Relaxed crystal structures

HfTi2Al2N2 (P-3m1), relaxed in r2SCAN:
{"group": "P-3m1", "cell": {"a": 3.033, "c": 11.71}, "sites": [["Hf", "1a", 0, 0, 0], ["N", "2d", "1/3", "2/3", 0.1143], ["Ti", "2d", "2/3", "1/3", 0.2183], ["Al", "2d", "1/3", "2/3", 0.4075]]}

TiW2Sn (P4/nmm), relaxed in r2SCAN:
{"group": "P4/nmm", "origin": 2, "cell": {"a": 3.172, "c": 14.921}, "sites": [["W", "2c", 0.25, 0.25, 0.0552], ["W", "2c", 0.25, 0.25, 0.8426], ["Ti", "2c", 0.25, 0.25, 0.2621], ["Sn", "2c", 0.25, 0.25, 0.6046]]}

TiW2In (P4/nmm), relaxed in r2SCAN:
{"group": "P4/nmm", "origin": 2, "cell": {"a": 3.179, "c": 14.252}, "sites": [["W", "2c", 0.25, 0.25, 0.0575], ["W", "2c", 0.25, 0.25, 0.836], ["Ti", "2c", 0.25, 0.25, 0.2749], ["In", "2c", 0.25, 0.25, 0.5956]]}

TiTaReIn (P4/nmm), relaxed in r2SCAN:
{"group": "P4/nmm", "origin": 2, "cell": {"a": 3.187, "c": 14.28}, "sites": [["Ta", "2c", 0.25, 0.25, 0.063], ["Re", "2c", 0.25, 0.25, 0.8288], ["Ti", "2c", 0.25, 0.25, 0.2757], ["In", "2c", 0.25, 0.25, 0.5951]]}

TiW2Au (P4/nmm), relaxed in r2SCAN:
{"group": "P4/nmm", "origin": 2, "cell": {"a": 3.207, "c": 12.566}, "sites": [["W", "2c", 0.25, 0.25, 0.0647], ["W", "2c", 0.25, 0.25, 0.8146], ["Ti", "2c", 0.25, 0.25, 0.3111], ["Au", "2c", 0.25, 0.25, 0.5712]]}

TiTaReAg (P4/nmm), relaxed in r2SCAN:
{"group": "P4/nmm", "origin": 2, "cell": {"a": 3.203, "c": 12.726}, "sites": [["Ta", "2c", 0.25, 0.25, 0.0704], ["Re", "2c", 0.25, 0.25, 0.8073], ["Ti", "2c", 0.25, 0.25, 0.3081], ["Ag", "2c", 0.25, 0.25, 0.5647]]}

Ti2TaOs2Ag2 (I4/mmm), relaxed in r2SCAN:
{"group": "I4/mmm", "cell": {"a": 3.044, "c": 24.663}, "sites": [["Ta", "2a", 0, 0, 0], ["Os", "4e", 0, 0, 0.433], ["Ti", "4e", 0, 0, 0.1317], ["Ag", "4e", 0, 0, 0.2883]]}

Ti2TaRe2Ag2 (I4/mmm), relaxed in r2SCAN:
{"group": "I4/mmm", "cell": {"a": 3.193, "c": 22.053}, "sites": [["Ta", "2a", 0, 0, 0], ["Re", "4e", 0, 0, 0.4273], ["Ti", "4e", 0, 0, 0.1379], ["Ag", "4e", 0, 0, 0.2877]]}

Ti2Ta2Re2AgIn (Pmma), relaxed in r2SCAN:
{"group": "Pmma", "cell": {"a": 4.497, "b": 4.488, "c": 13.626}, "sites": [["Ag", "2e", 0.25, 0, 0.4267], ["In", "2f", 0.25, 0.5, 0.5694], ["Ti", "2e", 0.25, 0, 0.7123], ["Ti", "2f", 0.25, 0.5, 0.2877], ["Re", "2e", 0.25, 0, 0.1809], ["Re", "2f", 0.25, 0.5, 0.8189], ["Ta", "2e", 0.25, 0, 0.9339], ["Ta", "2f", 0.25, 0.5, 0.0658]]}

TiTaWGa (P4/nmm), relaxed in r2SCAN:
{"group": "P4/nmm", "origin": 2, "cell": {"a": 3.306, "c": 12.019}, "sites": [["Ta", "2c", 0.25, 0.25, 0.072], ["W", "2c", 0.25, 0.25, 0.7977], ["Ti", "2c", 0.25, 0.25, 0.3154], ["Ga", "2c", 0.25, 0.25, 0.5545]]}

TiWReAu (P4/nmm), relaxed in r2SCAN:
{"group": "P4/nmm", "origin": 2, "cell": {"a": 3.183, "c": 12.478}, "sites": [["W", "2c", 0.25, 0.25, 0.0649], ["Re", "2c", 0.25, 0.25, 0.8141], ["Ti", "2c", 0.25, 0.25, 0.3092], ["Au", "2c", 0.25, 0.25, 0.5706]]}

TiTaReAu (P4/nmm), relaxed in r2SCAN:
{"group": "P4/nmm", "origin": 2, "cell": {"a": 3.217, "c": 12.603}, "sites": [["Ta", "2c", 0.25, 0.25, 0.0703], ["Re", "2c", 0.25, 0.25, 0.8072], ["Ti", "2c", 0.25, 0.25, 0.3118], ["Au", "2c", 0.25, 0.25, 0.57]]}

TiTaReAu (P4/nmm), relaxed in PBEsol:
{"group": "P4/nmm", "origin": 2, "cell": {"a": 3.2, "c": 12.49}, "sites": [["Ta", "2c", 0.25, 0.25, 0.0705], ["Re", "2c", 0.25, 0.25, 0.8069], ["Ti", "2c", 0.25, 0.25, 0.3129], ["Au", "2c", 0.25, 0.25, 0.5691]]}

TiW2Au (P4/nmm), relaxed in r2SCAN:
{"group": "P4/nmm", "origin": 2, "cell": {"a": 3.205, "c": 25.283}, "sites": [["W", "2c", 0.25, 0.25, 0.0315], ["W", "2c", 0.25, 0.25, 0.9076], ["W", "2c", 0.25, 0.25, 0.1561], ["W", "2c", 0.25, 0.25, 0.7836], ["Ti", "2c", 0.25, 0.25, 0.2789], ["Au", "2c", 0.25, 0.25, 0.6623], ["Au", "2c", 0.25, 0.25, 0.4091], ["Ti", "2c", 0.25, 0.25, 0.5332]]}

TiW2Au (P42/mmc), relaxed in r2SCAN:
{"group": "P4_2/mmc", "cell": {"a": 5.068, "c": 5.015}, "sites": [["Au", "2c", 0, 0.5, 0], ["Ti", "2e", 0, 0, 0.25], ["W", "4k", 0.2492, 0.5, 0.5]]}
